Relaxed structures: P-6m2 MoC(10-10) on F-43m InSb(100)

5 cells of MoC(10-10) on 2 of InSb(100), with [2-423] along [001]; the film is strained by +3.5% and +0.4% in the plane and −1.2% along its normal. The learned potential PET-MAD placed the film on the substrate, for up to three pairs of terminations. DFT then relaxed up to 6 Å on each side of the interface, with the rest of the substrate held and the rest of the film rigid, and the same atoms of each slab alone.

The interface (25 C, 14 In, 25 Mo and 14 Sb atoms), relaxed in r2SCAN+rVV10:
78
Lattice="4.6157 4.6157 0 -4.6157 4.6157 0 0 0 48" pbc="T T F"
Sb 0.006 2.305 6.869
In 0.005 0.554 8.976
In 0.006 4.045 8.98
Sb -2.301 4.619 10.505
Sb 2.311 4.62 10.506
In -2.288 6.929 12.165
In 2.287 6.929 12.163
Sb 0 2.308 13.787
Sb 0 6.923 13.787
In 0 0 15.419
In 0 4.616 15.419
Sb -2.308 4.616 17.051
Sb 2.308 4.616 17.051
In -2.308 2.308 18.683
In 2.308 2.308 18.683
Sb 0 2.308 20.314
Sb 0 6.923 20.314
In 0 0 21.946
In 0 4.616 21.946
Sb -2.308 4.616 23.578
Sb 2.308 4.616 23.578
In -2.294 2.356 25.217
In -2.328 6.875 25.217
Sb -0.004 6.929 26.838
Sb -0.003 2.312 26.893
In 0.772 4.648 28.417
In 3.828 4.595 28.419
Sb -2.318 4.615 28.856
C -2.759 3.272 30.61
C 3.673 4.153 30.621
C 0.92 5.078 30.62
C -1.879 5.96 30.61
C -0.012 2.308 30.734
Mo 1.815 3.223 31.296
Mo 2.778 6.009 31.296
Mo -0.012 6.924 31.267
Mo -0.921 4.139 31.357
Mo -3.718 5.093 31.356
C -0.48 0.924 32.995
C 0.457 3.692 32.995
C -2.319 4.616 32.99
C 1.372 6.468 32.954
C -1.395 7.38 32.954
Mo 1.378 1.853 33.796
Mo -1.401 2.763 33.796
Mo 2.296 4.616 33.787
Mo -0.469 5.547 33.787
Mo 0.446 8.3 33.787
C -0.011 2.308 35.456
C -2.78 3.231 35.456
C 3.681 4.154 35.456
C 0.912 5.078 35.456
C -1.857 6.001 35.456
Mo 1.834 3.231 36.283
Mo -0.935 4.154 36.283
Mo -3.705 5.078 36.283
Mo 2.757 6.001 36.283
Mo -0.012 6.924 36.283
C -0.478 0.924 37.949
C 0.446 3.694 37.949
C -2.324 4.617 37.949
C 1.369 6.463 37.949
C -1.401 7.386 37.949
Mo 1.371 1.847 38.776
Mo -1.398 2.77 38.776
Mo 2.294 4.616 38.776
Mo -0.475 5.539 38.776
Mo 0.448 8.309 38.776
C -0.016 2.307 40.524
C -2.786 3.23 40.524
C 3.676 4.153 40.524
C 0.907 5.076 40.524
C -1.863 5.999 40.524
Mo 1.832 3.23 41.166
Mo -0.937 4.153 41.166
Mo -3.706 5.076 41.166
Mo 2.755 5.999 41.166
Mo -0.014 6.923 41.166

The strained slab of P-6m2 MoC(10-10) alone (25 C and 25 Mo atoms), relaxed in r2SCAN+rVV10:
50
Lattice="4.6157 4.6157 0 -4.6157 4.6157 0 0 0 24" pbc="T T F"
C -0.016 2.315 6.777
C -2.785 3.238 6.776
C 3.677 4.161 6.777
C 0.908 5.085 6.777
C -1.862 6.008 6.777
Mo 1.83 3.238 7.314
Mo -0.939 4.161 7.314
Mo -3.708 5.085 7.314
Mo 2.754 6.008 7.314
Mo -0.016 6.931 7.314
C -0.477 0.93 9.025
C 0.446 3.7 9.025
C -2.323 4.623 9.025
C 1.369 6.469 9.025
C -1.4 7.393 9.025
Mo 1.369 1.854 9.82
Mo -1.4 2.777 9.82
Mo 2.292 4.623 9.82
Mo -0.477 5.546 9.82
Mo 0.446 8.316 9.82
C -0.015 2.315 11.486
C -2.785 3.238 11.486
C 3.677 4.162 11.486
C 0.908 5.085 11.486
C -1.862 6.008 11.486
Mo 1.83 3.238 12.313
Mo -0.939 4.162 12.313
Mo -3.709 5.085 12.313
Mo 2.753 6.008 12.313
Mo -0.016 6.931 12.313
C -0.482 0.931 13.978
C 0.441 3.701 13.978
C -2.328 4.624 13.978
C 1.365 6.47 13.978
C -1.405 7.393 13.978
Mo 1.367 1.854 14.806
Mo -1.402 2.777 14.806
Mo 2.29 4.623 14.806
Mo -0.479 5.546 14.806
Mo 0.444 8.316 14.806
C -0.021 2.314 16.553
C -2.79 3.237 16.553
C 3.672 4.16 16.553
C 0.903 5.083 16.553
C -1.867 6.006 16.553
Mo 1.828 3.237 17.195
Mo -0.941 4.16 17.195
Mo -3.711 5.083 17.195
Mo 2.751 6.006 17.195
Mo -0.018 6.93 17.195

The interface (25 C, 14 In, 25 Mo and 14 Sb atoms), relaxed in r2SCAN+rVV10:
78
Lattice="4.6157 4.6157 0 -4.6157 4.6157 0 0 0 46.08" pbc="T T F"
Sb -0.364 2.307 6.92
In -2.288 6.902 6.945
Sb 0.401 6.923 6.922
In -4.61 4.614 8.617
In 0.002 4.613 8.615
Sb -2.303 4.629 10.274
Sb 2.312 4.602 10.271
In -2.308 2.308 11.887
In 2.308 2.308 11.887
Sb 0 2.308 13.519
Sb 0 6.923 13.519
In 0 0 15.151
In 0 4.616 15.151
Sb -2.308 4.616 16.782
Sb 2.308 4.616 16.782
In -2.308 2.308 18.414
In 2.308 2.308 18.414
Sb 0 2.308 20.046
Sb 0 6.923 20.046
In 0 0 21.678
In 0 4.616 21.678
Sb -2.343 4.334 23.306
Sb 2.333 4.299 23.284
In 2.158 6.598 24.935
In -2.295 6.57 25.048
Sb -0.105 2.747 26.473
In 0.143 5.684 26.718
Sb 3.887 4.016 26.911
C -0.276 2.503 28.615
C 2.542 3.461 28.669
C -4.013 4.347 28.694
C -1.216 5.262 28.709
C 1.534 6.184 28.707
Mo -2.141 3.429 29.33
Mo -3.043 6.186 29.334
Mo 0.641 4.368 29.369
Mo 3.39 5.283 29.413
Mo -0.285 7.11 29.419
C -1.672 2.05 31.033
C 1.101 2.961 31.01
C -2.602 4.808 31.016
C 3.867 3.886 31.057
C 0.173 5.724 31.053
Mo 0.179 1.119 31.845
Mo -0.755 3.883 31.842
Mo -1.679 6.65 31.849
Mo 2.016 4.806 31.856
Mo 1.102 7.581 31.853
C -0.288 2.499 33.514
C 2.481 3.422 33.514
C -3.981 4.345 33.514
C -1.211 5.268 33.514
C 1.558 6.191 33.514
Mo 1.558 1.575 34.341
Mo -2.135 3.421 34.341
Mo 0.635 4.344 34.341
Mo 3.404 5.267 34.341
Mo -0.288 7.113 34.341
C -1.672 2.032 36.006
C 1.097 2.956 36.006
C 3.867 3.879 36.006
C -2.595 4.802 36.006
C 0.174 5.725 36.006
Mo 0.173 1.112 36.834
Mo -0.75 3.881 36.834
Mo 2.019 4.804 36.834
Mo -1.673 6.651 36.834
Mo 1.096 7.574 36.834
C -0.29 2.494 38.581
C 2.48 3.417 38.581
C -3.982 4.34 38.581
C -1.213 5.263 38.581
C 1.557 6.186 38.581
Mo 1.557 1.573 39.223
Mo -2.136 3.419 39.223
Mo 0.634 4.342 39.223
Mo 3.403 5.266 39.223
Mo -0.289 7.112 39.223
